Relaxed point defects in LaTe2Li (P3m1)

Each is one defect in a periodic cell, named by the atoms that it adds and removes. Nearby atoms may have rearranged, and its site needn't be the most stable one. Unless it was free, the lattice is the bulk crystal's, which may come from another functional.

Te in place of one La atom (La11Li12Te25, charge -3), relaxed in r2SCAN+rVV10:
48
Lattice="9.1953 0 -7.5014 -4.5977 7.9634 -7.5014 4.5977 7.9634 7.5014" pbc="T T T"
Li 2.227 6.693 -10.51
Li 4.566 10.657 -10.509
Li 6.802 6.649 -10.153
Te 4.515 5.337 -9.354
Te 2.274 9.328 -9.345
Te 6.855 9.287 -9.338
La -0.23 7.952 -7.457
La 6.913 12.096 -7.457
La 6.924 3.898 -7.415
La 2.219 4.013 -7.418
La 4.548 8.002 -7.422
La 9.178 7.991 -7.368
La 2.282 11.981 -7.412
Te -3.279 7.195 -6.895
Te 4.538 2.696 -5.742
Te 9.149 2.768 -5.67
Te 6.85 6.649 -5.722
Te 2.301 6.672 -5.713
Te -0.008 10.592 -5.732
Te 4.589 10.655 -5.72
Te 9.144 10.674 -5.699
Te 6.729 14.584 -5.673
Te -1.481 6.188 -5.091
Li 4.713 2.781 -3.039
Li 2.288 6.659 -2.978
Li 6.871 6.694 -2.991
Li -0.06 10.475 -3.024
Li 4.516 10.637 -2.986
Li 9.138 10.651 -2.97
Li -0.024 2.517 -2.932
Li 11.572 6.728 -2.93
Li 2.084 14.733 -2.868
Te 2.482 1.555 -2.132
Te -0.11 13.024 -2.124
Te 4.607 5.364 -1.872
Te 9.149 5.353 -1.896
Te 6.824 9.337 -1.879
Te 11.356 9.37 -1.936
Te 4.544 13.285 -1.901
Te 0.005 5.325 -1.813
Te 2.254 9.302 -1.844
La 2.227 3.882 0.084
La 4.559 7.974 0.088
La 9.242 7.983 0.075
La 2.18 12.152 0.081
Te 2.272 6.626 1.795
Te 6.857 6.659 1.807
Te 4.554 10.599 1.785

Te in place of one La atom (La11Li12Te25, charge -2, atomic moments summing to 0.6 μB), loosely relaxed in r2SCAN+rVV10:
48
Lattice="9.1953 0 -7.5014 -4.5977 7.9634 -7.5014 4.5977 7.9634 7.5014" pbc="T T T"
Li 4.682 10.677 -10.517
Li 6.877 6.651 -10.406
Li 2.314 6.694 -10.234
Te 2.351 9.354 -9.364
Te 4.572 5.358 -9.328
Te 6.915 9.295 -9.329
La -0.079 8.045 -7.503
La 6.976 3.92 -7.395
La 2.26 4.032 -7.369
La 9.206 7.94 -7.396
La 4.624 8.01 -7.385
La 2.361 12.005 -7.43
La 7.062 12.118 -7.435
Te 8.684 14.827 -6.582
Te 0.068 10.642 -5.762
Te 4.578 2.69 -5.717
Te 9.214 2.73 -5.683
Te 6.89 6.647 -5.693
Te 2.252 6.71 -5.714
Te 9.194 10.559 -5.68
Te 4.648 10.659 -5.73
Te -2.12 6.597 -5.603
Te 6.255 14.415 -5.312
Li 0.022 10.4 -3.064
Li 4.614 2.695 -2.981
Li 2.333 6.617 -2.977
Li 6.931 6.683 -2.977
Li 4.556 10.65 -3.001
Li 9.184 10.705 -2.966
Li 2.18 14.695 -2.961
Li 0.005 2.58 -2.945
Li 11.677 6.739 -2.942
Te 0.059 12.995 -2.227
Te 2.383 1.406 -1.937
Te 0.012 5.319 -1.887
Te 4.648 5.357 -1.861
Te 9.266 5.382 -1.889
Te 2.32 9.258 -1.852
Te 6.87 9.362 -1.87
Te 11.409 9.406 -1.949
Te 4.554 13.289 -1.834
La 9.269 8.065 -0.031
La 2.14 12.04 0.045
La 2.26 3.916 0.098
La 4.605 7.99 0.113
Te 2.33 6.644 1.802
Te 6.947 6.701 1.772
Te 4.52 10.676 1.778

Li in place of one Te atom (La12Li13Te23, charge +1, atomic moments summing to 0.6 μB), relaxed in r2SCAN+rVV10:
48
Lattice="9.1953 0 -7.5014 -4.5977 7.9634 -7.5014 4.5977 7.9634 7.5014" pbc="T T T"
Li 2.305 6.57 -10.472
Li 6.873 6.626 -10.486
Li 4.588 10.518 -10.352
Te 2.327 9.245 -9.352
Te 6.887 9.292 -9.361
Te 4.639 5.261 -9.308
La 7.015 3.895 -7.492
La 9.193 7.964 -7.46
La -0.004 7.933 -7.404
La 4.613 7.914 -7.379
La 2.23 11.882 -7.368
La 6.916 11.94 -7.362
La 2.336 3.941 -7.344
Te 4.741 2.636 -5.702
Te 6.937 6.55 -5.663
Te 2.3 6.621 -5.666
Te -2.371 6.705 -5.697
Te -0.138 10.603 -5.697
Te 4.586 10.599 -5.693
Te 9.186 10.568 -5.678
Te 6.951 14.656 -5.714
Li 9.189 5.394 -4.679
Li 4.615 2.618 -2.983
Li 2.312 6.659 -2.96
Li 0.03 10.611 -2.974
Li 4.597 10.607 -2.955
Li 9.145 10.594 -2.959
Li 2.349 14.531 -2.97
Li 0.008 2.617 -2.933
Li 11.588 6.623 -2.933
Li 6.753 6.662 -2.914
Te 2.346 1.266 -1.921
Te 9.17 5.245 -1.914
Te -0.002 5.333 -1.929
Te 11.452 9.235 -1.918
Te 4.536 5.251 -1.813
Te 2.313 9.292 -1.821
Te 6.866 9.262 -1.817
Te 4.626 13.225 -1.808
Te 0.024 13.269 -1.82
La 0.006 0.029 -0.023
La 2.173 3.881 0.011
La 4.584 7.906 0.127
La 9.195 7.958 0.09
La 2.316 11.946 0.164
Te 2.244 6.546 1.832
Te 6.915 6.592 1.809
Te 4.611 10.563 1.846

Li in place of one Te atom (La12Li13Te23, charge +3), loosely relaxed in r2SCAN+rVV10:
48
Lattice="9.1953 0 -7.5014 -4.5977 7.9634 -7.5014 4.5977 7.9634 7.5014" pbc="T T T"
Li 6.903 5.257 -10.867
Li 2.299 6.574 -10.351
Te 2.345 9.257 -9.254
Te 4.593 5.306 -9.225
La 9.151 0.041 -7.45
La -0.007 7.901 -7.455
La 2.273 3.935 -7.261
La 6.907 4.007 -7.321
La 2.316 11.934 -7.317
La 4.431 7.83 -7.15
La 6.874 12.151 -7.155
La 9.392 7.881 -7.15
Te 9.295 2.65 -5.613
Te 4.649 2.711 -5.555
Te -2.347 6.722 -5.612
Te 6.93 6.686 -5.619
Te -0.05 10.53 -5.614
Te 4.625 10.57 -5.619
Te 9.14 10.618 -5.621
Te 2.138 6.592 -5.544
Te 6.938 14.748 -5.55
Li -2.295 9.287 -4.696
Li 7.965 3.358 -3.386
Li 1.184 11.318 -3.367
Li 0.042 2.649 -2.867
Li 4.57 2.62 -2.866
Li 6.922 6.726 -2.869
Li 11.443 6.668 -2.854
Li 4.657 10.552 -2.869
Li 9.108 10.6 -2.871
Li 2.292 14.633 -2.871
Li 2.352 6.669 -2.848
Te 2.299 1.321 -1.816
Te 4.667 5.314 -1.795
Te 0.013 5.367 -1.757
Te 11.456 9.347 -1.801
Te 4.575 13.211 -1.793
Te -0.051 13.254 -1.757
Te 9.197 5.315 -1.729
Te 2.307 9.289 -1.722
Te 6.895 9.295 -1.721
La 2.357 4.002 0.046
La 4.669 7.949 0.238
La 9.162 8.015 0.234
La 2.278 11.944 0.186
Te 2.415 6.519 1.95
Te 6.924 6.562 1.944
Te 4.529 10.625 1.946

Li in place of one Te atom (La12Li13Te23, charge -1), loosely relaxed in r2SCAN+rVV10:
48
Lattice="9.1953 0 -7.5014 -4.5977 7.9634 -7.5014 4.5977 7.9634 7.5014" pbc="T T T"
Li 4.599 10.496 -10.584
Li 2.301 6.6 -10.462
Li 6.894 6.631 -10.479
Te 2.355 9.279 -9.384
Te 6.876 9.302 -9.378
Te 4.635 5.266 -9.333
La 9.21 0.225 -7.385
La 7.083 3.823 -7.441
La 4.64 7.913 -7.393
La 0.025 7.962 -7.434
La 9.176 7.96 -7.439
La 2.228 11.918 -7.394
La 6.909 11.945 -7.373
La 2.332 3.949 -7.341
Te 4.685 2.602 -5.713
Te 6.951 6.53 -5.663
Te 2.318 6.623 -5.687
Te -2.315 6.718 -5.693
Te -0.097 10.576 -5.693
Te 4.567 10.611 -5.698
Te 9.186 10.589 -5.674
Te 6.911 14.635 -5.71
Li 9.188 5.22 -4.75
Li 4.61 2.618 -2.985
Li 2.296 6.668 -2.966
Li 0.016 10.635 -2.953
Li 4.59 10.597 -2.954
Li 11.559 6.607 -2.913
Li 6.795 6.657 -2.916
Li 9.155 10.58 -2.946
Li 2.315 14.544 -2.948
Li 0.019 2.635 -2.847
Te 2.365 1.249 -1.923
Te 9.175 5.217 -1.939
Te 4.549 5.263 -1.871
Te 0.008 5.38 -1.923
Te 11.451 9.215 -1.906
Te 2.318 9.304 -1.813
Te 6.858 9.269 -1.817
Te 4.615 13.216 -1.818
Te 0.025 13.301 -1.779
La 2.119 3.842 0.07
La 4.56 7.863 0.138
La 9.176 7.926 0.069
La 2.318 11.965 0.183
Te 2.207 6.555 1.847
Te 6.892 6.592 1.828
Te 4.622 10.554 1.871

Li in place of one Te atom (La12Li13Te23, charge +2, atomic moments summing to 0.2 μB), relaxed in r2SCAN+rVV10:
48
Lattice="9.1953 0 -7.5014 -4.5977 7.9634 -7.5014 4.5977 7.9634 7.5014" pbc="T T T"
Li 2.257 6.59 -10.469
Li 6.889 6.626 -10.475
Li 4.584 10.485 -10.354
Te 4.598 5.292 -9.351
Te 6.889 9.281 -9.366
Te 2.307 9.247 -9.346
La 6.85 3.968 -7.561
La 9.198 7.967 -7.472
La 9.197 15.849 -7.469
La -0.004 7.926 -7.372
La 4.588 7.938 -7.378
La 2.264 11.893 -7.37
La 6.916 11.912 -7.359
La 2.305 3.955 -7.348
Te 4.712 2.643 -5.701
Te 6.937 6.533 -5.67
Te 2.304 6.623 -5.663
Te -2.356 6.664 -5.674
Te 9.19 10.545 -5.679
Te -0.105 10.62 -5.696
Te 4.591 10.592 -5.683
Te 6.93 14.613 -5.698
Li 9.186 5.375 -4.676
Li 0.009 2.624 -2.959
Li 4.609 2.605 -2.988
Li 2.301 6.66 -2.967
Li 0.035 10.589 -2.977
Li 4.6 10.616 -2.953
Li 9.148 10.591 -2.973
Li 2.345 14.537 -2.973
Li 11.597 6.64 -2.934
Li 6.794 6.692 -2.925
Te 2.291 1.284 -1.858
Te 9.187 5.248 -1.923
Te 0 5.296 -1.891
Te 4.581 5.284 -1.858
Te 11.504 9.263 -1.862
Te 2.316 9.282 -1.829
Te 6.88 9.269 -1.816
Te 4.608 13.237 -1.803
Te 0.02 13.255 -1.821
La 2.334 3.953 -0.055
La 4.604 7.941 0.124
La 9.193 7.951 0.111
La 2.316 11.92 0.159
Te 2.248 6.522 1.829
Te 6.91 6.597 1.809
Te 4.609 10.564 1.849

Li in place of one Te atom (La12Li13Te23, charge -2, atomic moments summing to 0.4 μB), loosely relaxed in r2SCAN+rVV10:
48
Lattice="9.1953 0 -7.5014 -4.5977 7.9634 -7.5014 4.5977 7.9634 7.5014" pbc="T T T"
Li 4.587 10.503 -10.654
Li 2.323 6.59 -10.462
Li 6.868 6.636 -10.484
Te 2.345 9.278 -9.389
Te 6.869 9.301 -9.407
Te 4.651 5.265 -9.334
La 9.176 7.91 -7.451
La 9.207 0.222 -7.389
La 7.176 3.861 -7.406
La 0.033 7.949 -7.431
La 4.663 7.905 -7.413
La 2.219 11.904 -7.397
La 6.935 11.918 -7.392
La 2.346 3.951 -7.348
Te 4.7 2.612 -5.696
Te 2.326 6.614 -5.687
Te -2.317 6.703 -5.705
Te -0.117 10.578 -5.7
Te 4.572 10.612 -5.705
Te 9.186 10.567 -5.668
Te 6.916 14.61 -5.721
Te 6.912 6.565 -5.635
Li 9.185 5.288 -4.786
Li 4.594 2.616 -2.968
Li 2.31 6.667 -2.959
Li 0.019 10.617 -2.951
Li 4.595 10.593 -2.958
Li 6.782 6.645 -2.895
Li 11.538 6.609 -2.88
Li 9.181 10.582 -2.932
Li 2.317 14.55 -2.941
Li 0.014 2.625 -2.824
Te 0.005 5.384 -2
Te 2.366 1.259 -1.901
Te 9.167 5.223 -1.931
Te 4.537 5.252 -1.854
Te 11.451 9.219 -1.889
Te 2.329 9.309 -1.83
Te 6.87 9.274 -1.818
Te 4.621 13.212 -1.827
Te 0.022 13.299 -1.782
La 2.011 3.872 0.109
La 4.529 7.866 0.136
La 9.185 7.936 0.083
La 2.313 11.942 0.168
Te 6.889 6.586 1.83
Te 2.24 6.599 1.893
Te 4.624 10.552 1.867

Li in place of one La atom (La11Li13Te24, charge -1, atomic moments summing to 0.6 μB), loosely relaxed in r2SCAN+rVV10:
48
Lattice="9.1953 0 -7.5014 -4.5977 7.9634 -7.5014 4.5977 7.9634 7.5014" pbc="T T T"
Li 4.586 7.932 -14.507
Li 6.9 6.627 -10.505
Li 2.299 6.66 -10.511
Li 4.617 10.628 -10.514
Te 4.59 5.309 -9.358
Te 6.904 9.275 -9.352
Te 2.321 9.305 -9.347
La 6.92 3.893 -7.424
La 2.295 3.99 -7.404
La -0.067 7.995 -7.429
La 4.603 7.961 -7.402
La 9.192 7.953 -7.402
La 2.314 11.954 -7.393
La 6.954 12.006 -7.423
Te 9.206 2.549 -5.718
Te 4.581 2.672 -5.692
Te 6.899 6.591 -5.704
Te -2.353 6.697 -5.716
Te 2.267 6.655 -5.697
Te 0.034 10.615 -5.684
Te 4.635 10.636 -5.694
Te 9.183 10.596 -5.694
Te 6.953 14.631 -5.714
Li 4.607 2.651 -2.958
Li 2.32 6.623 -2.96
Li 6.911 6.655 -2.967
Li 0.002 10.635 -2.951
Li 4.584 10.621 -2.96
Li 9.21 10.608 -2.956
Li 0.015 2.544 -2.913
Li 11.585 6.688 -2.919
Li 2.215 14.662 -2.917
Te 2.37 1.361 -1.895
Te 0.011 5.29 -1.863
Te 9.205 5.32 -1.869
Te 11.444 9.311 -1.891
Te 0.003 13.225 -1.879
Te 4.588 13.28 -1.867
Te 4.62 5.32 -1.84
Te 2.306 9.273 -1.842
Te 6.876 9.297 -1.847
La 2.299 3.888 0.089
La 4.607 7.961 0.128
La 9.268 7.985 0.092
La 2.235 12.011 0.097
Te 2.289 6.591 1.816
Te 6.93 6.645 1.82
Te 4.571 10.649 1.818

La in place of one Te atom (La13Li12Te23, charge +1, atomic moments summing to 0.8 μB), loosely relaxed in r2SCAN+rVV10:
48
Lattice="9.1953 0 -7.5014 -4.5977 7.9634 -7.5014 4.5977 7.9634 7.5014" pbc="T T T"
La 4.606 7.958 -14.922
Li 2.31 6.613 -10.389
Te 4.617 5.277 -9.253
Te 2.339 9.293 -9.318
La 6.98 3.974 -7.396
La 9.139 8.021 -7.358
La 2.256 11.884 -7.372
La 6.878 11.901 -7.359
La -0.028 7.967 -7.348
La 4.624 7.965 -7.342
La 2.338 4.004 -7.206
Te 6.912 6.559 -5.55
Te 2.314 6.722 -5.597
Te 4.562 10.616 -5.565
Te 9.227 10.667 -5.563
Te 6.97 14.533 -5.629
Te 9.216 2.593 -5.455
Te 4.731 2.692 -5.529
Te -0.037 10.609 -5.49
Te -2.352 6.675 -5.434
La -2.282 9.312 -3.757
Li 7.353 3.823 -3.74
Li -2.248 4.4 -3.745
Li 1.789 11.561 -3.629
Li 11.458 6.64 -2.907
Li 2.319 6.659 -2.868
Li 0.118 2.617 -2.808
Li 4.542 2.601 -2.819
Li 6.896 6.82 -2.808
Li 4.741 10.54 -2.821
Li 9.021 10.571 -2.822
Li 2.332 14.68 -2.829
Te 2.326 1.327 -1.784
Te -0.021 5.349 -1.841
Te 4.626 5.337 -1.784
Te 9.166 5.306 -1.777
Te 2.316 9.332 -1.755
Te 11.475 9.328 -1.812
Te 0.003 13.244 -1.849
Te 4.614 13.235 -1.781
Te 6.887 9.303 -1.588
La 2.276 3.961 0.136
La 2.276 12.027 0.121
La 9.211 7.937 0.26
La 4.574 7.965 0.295
Te 2.183 6.623 1.863
Te 6.897 6.536 1.963
Te 4.486 10.715 1.987

La in place of one Te atom (La13Li12Te23, charge +3), loosely relaxed in r2SCAN+rVV10:
48
Lattice="9.1953 0 -7.5014 -4.5977 7.9634 -7.5014 4.5977 7.9634 7.5014" pbc="T T T"
Li 6.828 4.492 -11.255
La 6.92 9.293 -11.183
Li 2.307 6.593 -10.404
Te 4.615 5.303 -9.266
Te 2.35 9.296 -9.324
La 6.907 4.016 -7.414
La 0.062 7.937 -7.425
La 2.322 11.929 -7.416
La 9.136 15.887 -7.42
La 4.649 7.978 -7.291
La 9.149 8.016 -7.283
La 6.873 11.882 -7.291
La 2.332 4.002 -7.172
Te 2.307 6.722 -5.619
Te 6.969 14.533 -5.624
Te 9.281 2.616 -5.52
Te 4.753 2.696 -5.514
Te 6.923 6.555 -5.534
Te -2.299 6.714 -5.522
Te -0.071 10.591 -5.532
Te 4.5 10.632 -5.53
Te 9.257 10.696 -5.527
Li 1.895 11.607 -3.752
Li 7.373 3.746 -3.743
Li 11.449 6.641 -2.905
Li 2.325 6.682 -2.899
Li 0.09 2.601 -2.835
Li 4.507 2.601 -2.828
Li 6.922 6.821 -2.807
Li 4.752 10.505 -2.803
Li 9.021 10.552 -2.802
Li 2.295 14.694 -2.829
Te 4.636 5.332 -1.787
Te 9.181 5.299 -1.772
Te -0.035 5.358 -1.831
Te 2.294 9.313 -1.766
Te 11.464 9.316 -1.779
Te -0.024 13.223 -1.824
Te 4.601 13.234 -1.778
Te 2.301 1.318 -1.738
Te 6.897 9.295 -1.559
La 2.288 4.056 0.064
La 2.271 11.939 0.086
La 9.207 7.929 0.318
La 4.571 7.973 0.324
Te 2.217 6.602 1.872
Te 6.873 6.49 1.983
Te 4.486 10.723 1.981

La in place of one Te atom (La13Li12Te23, charge +5), loosely relaxed in r2SCAN+rVV10:
48
Lattice="9.1953 0 -7.5014 -4.5977 7.9634 -7.5014 4.5977 7.9634 7.5014" pbc="T T T"
Li 6.747 4.609 -11.23
Li 2.298 6.554 -10.361
Te 2.446 9.254 -9.304
Te 4.601 5.392 -9.231
La 0.02 7.896 -7.613
La 2.375 11.93 -7.458
La 6.879 4.068 -7.44
La 2.253 3.959 -7.217
La 4.384 7.813 -7.018
La 9.433 7.865 -7.017
La 6.874 12.205 -7.019
Te 9.329 2.621 -5.613
Te 4.719 2.759 -5.563
Te -2.335 6.743 -5.632
Te -0.075 10.529 -5.632
Te 1.998 6.632 -5.536
Te 6.935 6.61 -5.541
Te 4.533 10.613 -5.536
Te 9.226 10.689 -5.525
Te 7.029 14.857 -5.531
La -2.272 9.269 -3.944
Li 7.605 3.694 -3.654
Li 1.8 11.524 -3.729
Li 4.591 2.606 -2.895
Li 0.049 2.687 -2.891
Li 2.356 6.666 -2.861
Li 11.43 6.689 -2.858
Li 2.24 14.64 -2.894
Li 6.977 6.797 -2.811
Li 4.699 10.457 -2.809
Li 9.001 10.613 -2.796
Te 2.293 1.332 -1.894
Te 4.694 5.315 -1.84
Te -0.045 5.464 -1.789
Te 11.437 9.388 -1.83
Te -0.112 13.17 -1.798
Te 4.546 13.182 -1.848
Te 9.266 5.271 -1.737
Te 2.217 9.255 -1.748
Te 6.893 9.29 -1.618
La 2.339 4.042 -0.1
La 13.724 7.976 -0.097
La 2.241 11.891 0.035
La 4.638 7.94 0.279
La 9.19 8.009 0.283
Te 6.919 6.471 1.94
Te 4.43 10.672 1.94
Te 2.447 6.391 1.971

La in place of one Te atom (La13Li12Te23, charge -1, atomic moments summing to 0.8 μB), loosely relaxed in r2SCAN+rVV10:
48
Lattice="9.1953 0 -7.5014 -4.5977 7.9634 -7.5014 4.5977 7.9634 7.5014" pbc="T T T"
Li 6.911 6.652 -10.52
Li 2.292 6.609 -10.383
Li 4.706 10.618 -9.611
Te 4.603 5.341 -9.416
Te 2.363 9.295 -9.285
Te 6.935 9.273 -9.234
La 6.924 3.707 -7.666
La 9.061 0.212 -7.613
La 2.372 3.959 -7.457
La -0.041 7.934 -7.381
La 9.205 7.876 -7.366
La 2.274 11.996 -7.272
La 6.95 12.134 -7.278
La 4.742 7.814 -7.249
Te 7.037 6.266 -5.668
Te 2.288 6.604 -5.688
Te -2.437 6.758 -5.75
Te -0.102 10.604 -5.664
Te 4.641 10.589 -5.694
Te 9.209 10.581 -5.706
Te 4.611 2.725 -5.631
Te 6.982 14.832 -5.585
La 7.651 2.098 -5
Li 0.032 2.681 -3.051
Li 11.484 6.502 -2.999
Li 2.325 6.629 -2.953
Li 6.876 6.611 -2.954
Li 4.576 10.609 -2.955
Li 9.131 10.647 -3.009
Li 2.282 14.585 -2.985
Li 4.585 2.693 -2.879
Li -0.014 10.605 -2.915
Te 11.431 9.202 -2.28
Te 2.364 1.33 -1.943
Te 0.019 5.332 -1.94
Te 6.878 9.27 -1.889
Te -0.008 13.267 -1.857
Te 4.591 13.272 -1.856
Te 4.585 5.273 -1.78
Te 9.186 5.295 -1.799
Te 2.296 9.277 -1.822
La 9.349 8.087 0.015
La 2.135 3.891 0.074
La 4.619 7.948 0.115
La 2.284 12.012 0.11
Te 4.621 10.638 1.748
Te 2.326 6.519 1.791
Te 6.999 6.743 1.797

La in place of one Te atom (La13Li12Te23, charge -3), relaxed in r2SCAN+rVV10:
48
Lattice="9.1953 0 -7.5014 -4.5977 7.9634 -7.5014 4.5977 7.9634 7.5014" pbc="T T T"
Li 2.232 6.585 -10.451
Li 6.868 5.877 -10.415
Te 2.23 9.227 -9.372
Te 4.522 5.211 -9.281
La 4.631 7.998 -7.51
La 9.169 7.955 -7.465
La 6.861 11.904 -7.497
La 7.015 3.909 -7.364
La -0.141 8.048 -7.354
La 2.221 11.867 -7.377
La 2.272 4.036 -7.279
La -4.485 8.037 -7.341
Te 2.307 6.747 -5.69
Te 6.878 6.653 -5.704
Te 4.611 10.59 -5.67
Te 9.142 10.608 -5.71
Te 6.937 14.546 -5.679
Te 4.617 2.673 -5.628
Te 9.175 2.701 -5.482
Te -2.314 6.595 -5.463
Te 0.078 10.642 -5.482
La -2.262 9.319 -3.94
Li 8.494 3.069 -2.956
Li 2.339 6.629 -2.95
Li 0.733 11.017 -2.95
Li -0.001 2.627 -2.866
Li 4.573 2.671 -2.885
Li 6.857 6.717 -2.949
Li 11.524 6.687 -2.948
Li 4.64 10.616 -2.911
Li 9.16 10.554 -2.943
Li 2.324 14.601 -2.864
Te 2.298 1.326 -1.952
Te 0.061 5.274 -1.843
Te 4.612 5.345 -1.836
Te 9.165 5.427 -1.839
Te 2.391 9.283 -1.761
Te 11.478 9.284 -1.837
Te 4.604 13.245 -1.805
Te 0.001 13.328 -1.817
Te 6.889 9.302 -1.741
La 2.325 3.823 0.137
La 4.592 7.924 0.214
La 9.234 7.946 0.185
La 2.29 12.092 0.164
Te 2.244 6.583 1.814
Te 6.922 6.587 1.892
Te 4.557 10.615 1.892

La in place of one Te atom (La13Li12Te23, charge +2, atomic moments summing to 0.4 μB), loosely relaxed in r2SCAN+rVV10:
48
Lattice="9.1953 0 -7.5014 -4.5977 7.9634 -7.5014 4.5977 7.9634 7.5014" pbc="T T T"
La 4.547 7.94 -14.921
Li 6.827 4.517 -11.227
La 6.919 9.288 -11.206
Li 2.319 6.601 -10.396
Te 4.622 5.299 -9.254
Te 2.344 9.302 -9.322
La 6.968 3.994 -7.388
La 0.041 7.958 -7.41
La 2.259 11.92 -7.396
La 4.647 7.988 -7.3
La 9.164 8 -7.301
La 6.851 11.887 -7.301
La 2.346 4.005 -7.172
Te 2.303 6.731 -5.625
Te 6.975 14.534 -5.622
Te 9.244 2.604 -5.5
Te 4.743 2.685 -5.52
Te 6.923 6.567 -5.542
Te -2.311 6.685 -5.531
Te -0.038 10.591 -5.498
Te 4.511 10.634 -5.536
Te 9.247 10.689 -5.538
Li 7.389 3.731 -3.712
Li 1.899 11.607 -3.741
Li 11.446 6.632 -2.902
Li 2.309 6.676 -2.897
Li 0.082 2.622 -2.825
Li 4.514 2.617 -2.826
Li 6.911 6.816 -2.809
Li 4.754 10.516 -2.805
Li 9.026 10.56 -2.804
Li 2.3 14.683 -2.833
Te 2.3 1.316 -1.777
Te 9.166 5.302 -1.769
Te -0.041 5.373 -1.841
Te 4.619 5.353 -1.811
Te 2.307 9.319 -1.777
Te 11.457 9.318 -1.794
Te -0.013 13.228 -1.829
Te 4.607 13.244 -1.773
Te 6.898 9.301 -1.57
La 2.29 4 0.099
La 2.275 11.945 0.095
La 9.218 7.924 0.301
La 4.567 7.96 0.305
Te 2.223 6.589 1.873
Te 6.876 6.509 1.976
Te 4.495 10.71 1.978

La in place of one Te atom (La13Li12Te23, charge +4, atomic moments summing to 0.3 μB), loosely relaxed in r2SCAN+rVV10:
48
Lattice="9.1953 0 -7.5014 -4.5977 7.9634 -7.5014 4.5977 7.9634 7.5014" pbc="T T T"
Li 6.832 4.534 -11.246
Li 2.306 6.582 -10.378
Te 4.614 5.336 -9.255
Te 2.386 9.283 -9.323
La 0.043 7.93 -7.477
La 9.142 15.906 -7.476
La 6.9 4.027 -7.419
La 2.332 11.926 -7.423
La 2.313 3.982 -7.174
La 4.547 7.918 -7.191
La 9.265 7.951 -7.191
La 6.876 12.009 -7.192
Te 9.284 2.617 -5.552
Te -2.308 6.725 -5.556
Te 2.228 6.704 -5.585
Te -0.077 10.568 -5.555
Te 6.989 14.621 -5.586
Te 4.755 2.712 -5.521
Te 6.927 6.579 -5.541
Te 4.518 10.624 -5.536
Te 9.24 10.684 -5.537
La -2.296 9.289 -3.784
Li 7.406 3.728 -3.735
Li 1.857 11.592 -3.747
Li 2.338 6.676 -2.876
Li 11.443 6.653 -2.879
Li 0.079 2.619 -2.847
Li 4.526 2.605 -2.845
Li 6.94 6.818 -2.809
Li 4.739 10.49 -2.806
Li 9.014 10.571 -2.806
Li 2.286 14.678 -2.845
Te 2.299 1.324 -1.785
Te 4.652 5.331 -1.793
Te 9.207 5.284 -1.76
Te -0.036 5.39 -1.82
Te 2.271 9.295 -1.755
Te 11.452 9.334 -1.791
Te -0.051 13.199 -1.819
Te 4.591 13.216 -1.791
Te 6.898 9.294 -1.567
La 2.306 4.038 0.021
La 2.267 11.928 0.078
La 4.599 7.972 0.32
La 9.194 7.954 0.317
Te 2.279 6.545 1.911
Te 6.879 6.476 1.978
Te 4.472 10.719 1.978

La in place of one Te atom (La13Li12Te23, charge -2, atomic moments summing to 0.4 μB), loosely relaxed in r2SCAN+rVV10:
48
Lattice="9.1953 0 -7.5014 -4.5977 7.9634 -7.5014 4.5977 7.9634 7.5014" pbc="T T T"
Li 6.914 6.663 -10.519
Li 2.289 6.614 -10.386
Li 4.708 10.616 -9.648
Te 4.609 5.369 -9.435
Te 2.367 9.295 -9.285
Te 6.937 9.272 -9.224
La 6.87 3.668 -7.667
La 9.049 0.211 -7.639
La 2.444 3.906 -7.473
La -0.029 7.935 -7.381
La 9.197 7.858 -7.363
La 4.733 7.794 -7.256
La 2.284 12.011 -7.275
La 6.944 12.141 -7.278
Te -2.437 6.768 -5.75
Te 7.02 6.275 -5.664
Te 2.286 6.584 -5.686
Te -0.102 10.615 -5.672
Te 4.64 10.588 -5.701
Te 9.199 10.583 -5.688
Te 4.613 2.727 -5.554
Te 6.969 14.848 -5.596
La 7.644 2.129 -5.001
Li 0.036 2.678 -3.036
Li 11.479 6.492 -2.995
Li 6.867 6.598 -2.95
Li 4.572 10.612 -2.957
Li 9.157 10.634 -2.959
Li 2.278 14.589 -2.981
Li 2.33 6.64 -2.95
Li -0.023 10.6 -2.918
Li 4.588 2.696 -2.835
Te 11.474 9.171 -2.315
Te 0.021 5.342 -1.954
Te 2.376 1.322 -1.935
Te 6.859 9.247 -1.919
Te -0.005 13.251 -1.864
Te 4.597 13.27 -1.851
Te 4.58 5.273 -1.768
Te 9.182 5.288 -1.805
Te 2.292 9.294 -1.817
La 9.353 8.167 -0.018
La 2.11 3.888 0.063
La 4.625 7.951 0.11
La 2.287 12.01 0.126
Te 4.631 10.645 1.749
Te 2.316 6.518 1.796
Te 6.996 6.748 1.798

La in place of one Li atom (La13Li11Te24, charge +2), relaxed in r2SCAN+rVV10:
48
Lattice="9.1953 0 -7.5014 -4.5977 7.9634 -7.5014 4.5977 7.9634 7.5014" pbc="T T T"
La 4.601 10.614 -10.698
Li 2.193 6.594 -10.456
Li 6.894 6.621 -10.499
Te 4.516 5.427 -9.379
Te 2.265 9.276 -9.189
Te 6.928 9.27 -9.187
La 6.827 4.052 -7.664
La 2.275 4.004 -7.363
La -0.12 7.923 -7.329
La 9.293 7.879 -7.327
La 4.601 7.894 -7.144
La 2.236 11.975 -7.147
La 6.955 11.983 -7.147
Te 9.187 2.656 -6.164
Te 4.698 2.796 -5.694
Te 6.984 6.5 -5.656
Te -2.471 6.654 -5.69
Te -0.162 10.607 -5.655
Te 6.97 14.742 -5.656
Te 2.196 6.637 -5.626
Te 9.243 10.528 -5.627
Te 4.597 10.619 -5.571
Li 0 2.654 -2.986
Li 4.585 2.667 -3
Li 11.508 6.636 -2.999
Li 6.907 6.75 -2.954
Li 0.095 10.551 -2.955
Li 2.382 6.677 -2.942
Li 4.597 10.619 -2.865
Li 9.118 10.67 -2.944
Li 2.291 14.507 -2.943
Te 2.334 1.278 -1.958
Te 0.029 5.365 -1.959
Te 11.433 9.286 -1.962
Te 4.737 5.321 -1.875
Te -0.057 13.146 -1.874
Te 2.319 9.269 -1.8
Te 6.908 9.323 -1.802
Te 4.567 13.267 -1.802
Te 9.201 5.345 -1.688
La 2.392 4.004 -0.156
La 4.628 7.974 0.137
La 2.296 11.914 0.141
La 9.221 8.089 0.174
Te 2.372 6.477 1.81
Te 4.601 10.615 1.834
Te 6.948 6.72 1.875
La 4.57 7.871 7.343
